Relaxed crystal structures

Ge5Se6 (R-3m), relaxed in r2SCAN+D4:
{"group": "R-3m", "cell": {"a": 3.797, "c": 59.661}, "sites": [["Ge", "3a", 0, 0, 0], ["Ge", "6c", 0, 0, 0.2761], ["Ge", "6c", 0, 0, 0.4523], ["Se", "6c", 0, 0, 0.0808], ["Se", "6c", 0, 0, 0.1918], ["Se", "6c", 0, 0, 0.3594]]}

Si5Se6 (R-3m), relaxed in r2SCAN+D4:
{"group": "R-3m", "cell": {"a": 3.688, "c": 57.958}, "sites": [["Si", "3a", 0, 0, 0], ["Si", "6c", 0, 0, 0.2776], ["Si", "6c", 0, 0, 0.4503], ["Se", "6c", 0, 0, 0.0789], ["Se", "6c", 0, 0, 0.1939], ["Se", "6c", 0, 0, 0.3589]]}

Si5Se6 (R-3m), no spin, relaxed in r2SCAN+D4:
{"group": "R-3m", "cell": {"a": 3.497, "c": 77.662}, "sites": [["Si", "3a", 0, 0, 0], ["Si", "6c", 0, 0, 0.2708], ["Si", "6c", 0, 0, 0.4598], ["Se", "6c", 0, 0, 0.0806], ["Se", "6c", 0, 0, 0.1889], ["Se", "6c", 0, 0, 0.3516]]}

Si5Te6 (R-3m), relaxed in r2SCAN+D4:
{"group": "R-3m", "cell": {"a": 3.977, "c": 60.29}, "sites": [["Si", "3a", 0, 0, 0], ["Si", "6c", 0, 0, 0.2766], ["Si", "6c", 0, 0, 0.4479], ["Te", "6c", 0, 0, 0.082], ["Te", "6c", 0, 0, 0.195], ["Te", "6c", 0, 0, 0.3605]]}

Ge5S6 (R-3m), relaxed in r2SCAN+D4:
{"group": "R-3m", "cell": {"a": 3.585, "c": 61.219}, "sites": [["Ge", "3a", 0, 0, 0], ["Ge", "6c", 0, 0, 0.2801], ["Ge", "6c", 0, 0, 0.4541], ["S", "6c", 0, 0, 0.0741], ["S", "6c", 0, 0, 0.1915], ["S", "6c", 0, 0, 0.3571]]}

Si3Te4 (R-3m), relaxed in r2SCAN+D4:
{"group": "R-3m", "cell": {"a": 3.934, "c": 40.101}, "sites": [["Si", "3a", 0, 0, 0], ["Si", "6c", 0, 0, 0.4205], ["Te", "6c", 0, 0, 0.1237], ["Te", "6c", 0, 0, 0.2926]]}
